Relaxed structures: P-6m2 WC(10-10) on C2/m TaAs2(20-1)

12 cells of WC(10-10) on 4 of TaAs2(20-1), with [1-210] along [1-32]; the film is strained by −1.5% and −4.7% in the plane and +1.8% along its normal. The learned potential PET-MAD placed the film on the substrate, for up to three pairs of terminations. DFT then relaxed up to 6 Å on each side of the interface, with the rest of the substrate held and the rest of the film rigid, and the same atoms of each slab alone.

The interface (48 As, 60 C, 24 Ta and 60 W atoms), relaxed in r2SCAN+rVV10:
192
Lattice="-5.1092 6.8015 0 -8.5153 -6.8015 0 0 0 38.4" pbc="T T F"
As -11.921 -0.664 6.86
As -8.514 -0.664 6.86
As -5.108 -0.665 6.86
As -1.702 -0.664 6.86
As -8.514 -4.424 7.064
As -10.217 2.377 7.064
As -6.811 2.377 7.064
As -3.405 2.377 7.064
Ta -10.221 -2.541 7.746
Ta -6.815 -2.541 7.746
Ta -3.409 -2.541 7.746
Ta -5.112 4.26 7.746
Ta -8.516 -6.531 8.778
Ta -10.219 0.27 8.778
Ta -6.813 0.27 8.778
Ta -3.407 0.27 8.778
As -6.814 -4.592 9.382
As -8.517 2.209 9.382
As -5.111 2.209 9.382
As -1.705 2.209 9.382
As -11.92 -1.692 9.643
As -8.514 -1.692 9.643
As -5.108 -1.692 9.643
As -6.811 5.11 9.643
As -8.515 -6.798 11.505
As -10.218 0.003 11.505
As -6.812 0.003 11.505
As -3.406 0.003 11.505
As -10.218 -3.907 11.725
As -6.812 -3.907 11.725
As -8.515 2.894 11.725
As -5.109 2.894 11.725
Ta -11.921 -1.956 12.325
Ta -8.515 -1.956 12.325
Ta -5.109 -1.956 12.325
Ta -6.812 4.845 12.325
Ta -11.921 0.843 13.427
Ta -8.515 0.843 13.427
Ta -5.109 0.843 13.427
Ta -1.703 0.843 13.427
As -8.515 -4.008 14.027
As -5.109 -4.008 14.027
As -6.812 2.794 14.027
As -3.406 2.794 14.027
As -10.217 -1.105 14.239
As -6.802 -1.109 14.24
As -3.404 -1.1 14.239
As -5.112 5.7 14.239
As -1.73 0.638 16.14
As -11.922 0.626 16.154
As -8.463 0.56 16.2
As -5.078 0.551 16.233
As -8.539 -3.342 16.342
As -5.06 -3.405 16.374
As -6.783 3.392 16.395
As -3.484 3.465 16.376
Ta -10.245 -1.38 16.919
Ta -6.76 -1.427 16.941
Ta -3.349 -1.413 16.91
Ta -5.156 5.46 16.898
Ta -8.583 -5.302 18.139
Ta -10.182 1.353 18.169
Ta -6.777 1.317 18.345
Ta -3.531 1.534 18.265
As -6.785 -3.482 18.641
As -10.306 -3.341 18.664
As -8.464 -0.708 18.723
As -12.005 -0.522 18.684
As -1.812 -0.362 18.73
As -8.448 3.268 18.66
As -5.26 3.564 18.748
As -4.975 -0.773 18.813
C -8.748 -5.255 20.466
C -6.266 0.481 20.527
C -10.082 1.043 20.461
C -4.025 2.085 20.517
C -7.902 2.727 20.539
C -6.658 -3.459 20.577
C -10.464 -2.958 20.564
C -4.552 -1.769 20.554
C -8.368 -1.258 20.564
C -12.164 -0.748 20.584
C -2.357 -0.187 20.601
C -5.758 4.345 20.552
W -8.565 -3.257 21.334
W -4.296 0.167 21.342
W -8.152 0.75 21.32
W -11.973 1.293 21.312
W -2.157 1.831 21.326
W -5.992 2.388 21.337
W -9.845 2.999 21.292
W -3.867 4.082 21.348
W -7.699 4.667 21.338
W -5.563 6.364 21.345
W -6.444 -1.509 21.372
W -10.264 -0.968 21.365
C -9.618 -4.105 23.007
C -7.499 -2.396 23.01
C -11.324 -1.838 23.015
C -5.368 -0.689 23.021
C -9.203 -0.122 23.01
C -13.025 0.43 22.997
C -3.23 0.995 23.01
C -7.077 1.572 23.005
C -10.903 2.145 22.983
C -4.936 3.257 23.021
C -8.779 3.835 22.996
C -6.641 5.525 23.011
W -7.706 -4.385 23.868
W -5.581 -2.681 23.869
W -9.411 -2.118 23.873
W -3.448 -0.984 23.875
W -7.287 -0.41 23.877
W -11.115 0.154 23.871
W -1.316 0.713 23.874
W -5.154 1.285 23.878
W -8.992 1.857 23.867
W -3.019 2.978 23.876
W -6.859 3.549 23.874
W -4.724 5.247 23.873
C -8.772 -5.235 25.559
C -6.643 -3.535 25.559
C -10.475 -2.968 25.559
C -4.514 -1.834 25.559
C -8.346 -1.268 25.559
C -12.178 -0.701 25.559
C -2.386 -0.134 25.559
C -6.217 0.433 25.559
C -10.049 1 25.559
C -4.089 2.133 25.559
C -7.921 2.7 25.559
C -5.792 4.4 25.559
W -8.56 -3.249 26.428
W -6.431 -1.548 26.428
W -10.263 -0.981 26.428
W -4.302 0.152 26.428
W -8.134 0.719 26.428
W -11.966 1.286 26.428
W -2.174 1.853 26.428
W -6.005 2.419 26.428
W -9.837 2.986 26.428
W -3.877 4.12 26.428
W -7.708 4.686 26.428
W -5.58 6.387 26.428
C -9.626 -4.1 28.125
C -7.497 -2.399 28.125
C -11.329 -1.833 28.125
C -5.369 -0.699 28.125
C -9.2 -0.132 28.125
C -13.032 0.434 28.125
C -3.24 1.001 28.125
C -7.072 1.568 28.125
C -10.903 2.135 28.125
C -4.943 3.268 28.125
C -8.775 3.835 28.125
C -6.646 5.536 28.125
W -7.709 -4.38 29.003
W -5.58 -2.68 29.003
W -9.412 -2.113 29.003
W -3.451 -0.979 29.003
W -7.283 -0.412 29.003
W -11.115 0.154 29.003
W -1.323 0.721 29.003
W -5.155 1.288 29.003
W -8.986 1.855 29.003
W -3.026 2.988 29.003
W -6.858 3.555 29.003
W -4.729 5.255 29.003
C -8.775 -5.231 30.703
C -6.647 -3.531 30.703
C -10.478 -2.964 30.703
C -4.518 -1.831 30.703
C -8.35 -1.264 30.703
C -12.181 -0.697 30.703
C -2.389 -0.13 30.703
C -6.221 0.437 30.703
C -10.053 1.003 30.703
C -4.092 2.137 30.703
C -7.924 2.704 30.703
C -5.795 4.404 30.703
W -8.561 -3.245 31.495
W -6.432 -1.544 31.495
W -10.264 -0.978 31.495
W -4.303 0.156 31.495
W -8.135 0.723 31.495
W -11.967 1.29 31.495
W -2.174 1.856 31.495
W -6.006 2.423 31.495
W -9.838 2.99 31.495
W -3.877 4.124 31.495
W -7.709 4.69 31.495
W -5.58 6.391 31.495

The strained slab of P-6m2 WC(10-10) alone (60 C and 60 W atoms), relaxed in r2SCAN+rVV10:
120
Lattice="-5.1092 6.8015 0 -8.5153 -6.8015 0 0 0 24" pbc="T T F"
C -8.762 -5.215 6.55
C -6.633 -3.515 6.55
C -10.465 -2.948 6.55
C -4.504 -1.814 6.55
C -8.336 -1.248 6.55
C -12.168 -0.681 6.55
C -2.375 -0.114 6.55
C -6.207 0.453 6.55
C -10.039 1.02 6.55
C -4.078 2.153 6.55
C -7.91 2.72 6.55
C -5.781 4.42 6.55
W -8.549 -3.231 7.225
W -6.42 -1.531 7.225
W -10.252 -0.964 7.225
W -4.291 0.17 7.225
W -8.123 0.736 7.225
W -11.955 1.303 7.225
W -2.162 1.87 7.225
W -5.994 2.437 7.225
W -9.826 3.004 7.225
W -3.865 4.137 7.225
W -7.697 4.704 7.225
W -5.568 6.404 7.225
C -9.613 -4.082 8.937
C -7.484 -2.381 8.937
C -11.316 -1.814 8.937
C -5.356 -0.681 8.937
C -9.187 -0.114 8.937
C -13.019 0.453 8.937
C -3.227 1.02 8.937
C -7.059 1.586 8.937
C -10.891 2.153 8.937
C -4.93 3.287 8.937
C -8.762 3.853 8.937
C -6.633 5.554 8.937
W -7.697 -4.365 9.804
W -5.569 -2.665 9.804
W -9.4 -2.098 9.804
W -3.44 -0.964 9.804
W -7.271 -0.397 9.804
W -11.103 0.169 9.804
W -1.311 0.736 9.804
W -5.143 1.303 9.804
W -8.975 1.87 9.804
W -3.014 3.003 9.804
W -6.846 3.57 9.804
W -4.717 5.27 9.804
C -8.761 -5.216 11.494
C -6.632 -3.516 11.494
C -10.464 -2.949 11.494
C -4.504 -1.816 11.494
C -8.335 -1.249 11.494
C -12.167 -0.682 11.494
C -2.375 -0.115 11.494
C -6.207 0.452 11.494
C -10.038 1.018 11.494
C -4.078 2.152 11.494
C -7.91 2.719 11.494
C -5.781 4.419 11.494
W -8.549 -3.23 12.363
W -6.42 -1.529 12.363
W -10.252 -0.962 12.363
W -4.291 0.171 12.363
W -8.123 0.738 12.363
W -11.955 1.305 12.363
W -2.163 1.871 12.363
W -5.995 2.438 12.363
W -9.826 3.005 12.363
W -3.866 4.139 12.363
W -7.698 4.705 12.363
W -5.569 6.406 12.363
C -9.615 -4.081 14.061
C -7.486 -2.381 14.061
C -11.318 -1.814 14.061
C -5.358 -0.68 14.061
C -9.19 -0.113 14.061
C -13.021 0.453 14.061
C -3.229 1.02 14.061
C -7.061 1.587 14.061
C -10.893 2.154 14.061
C -4.932 3.287 14.061
C -8.764 3.854 14.061
C -6.635 5.554 14.061
W -7.698 -4.361 14.938
W -5.569 -2.661 14.938
W -9.401 -2.094 14.938
W -3.441 -0.96 14.938
W -7.272 -0.394 14.938
W -11.104 0.173 14.938
W -1.312 0.74 14.938
W -5.144 1.307 14.938
W -8.976 1.874 14.938
W -3.015 3.007 14.938
W -6.847 3.574 14.938
W -4.718 5.274 14.938
C -8.764 -5.212 16.638
C -6.636 -3.512 16.638
C -10.468 -2.945 16.638
C -4.507 -1.812 16.638
C -8.339 -1.245 16.638
C -12.171 -0.678 16.638
C -2.378 -0.111 16.638
C -6.21 0.456 16.638
C -10.042 1.022 16.638
C -4.081 2.156 16.638
C -7.913 2.723 16.638
C -5.784 4.423 16.638
W -8.55 -3.226 17.43
W -6.421 -1.525 17.43
W -10.253 -0.959 17.43
W -4.292 0.175 17.43
W -8.124 0.742 17.43
W -11.956 1.308 17.43
W -2.163 1.875 17.43
W -5.995 2.442 17.43
W -9.827 3.009 17.43
W -3.866 4.142 17.43
W -7.698 4.709 17.43
W -5.569 6.41 17.43
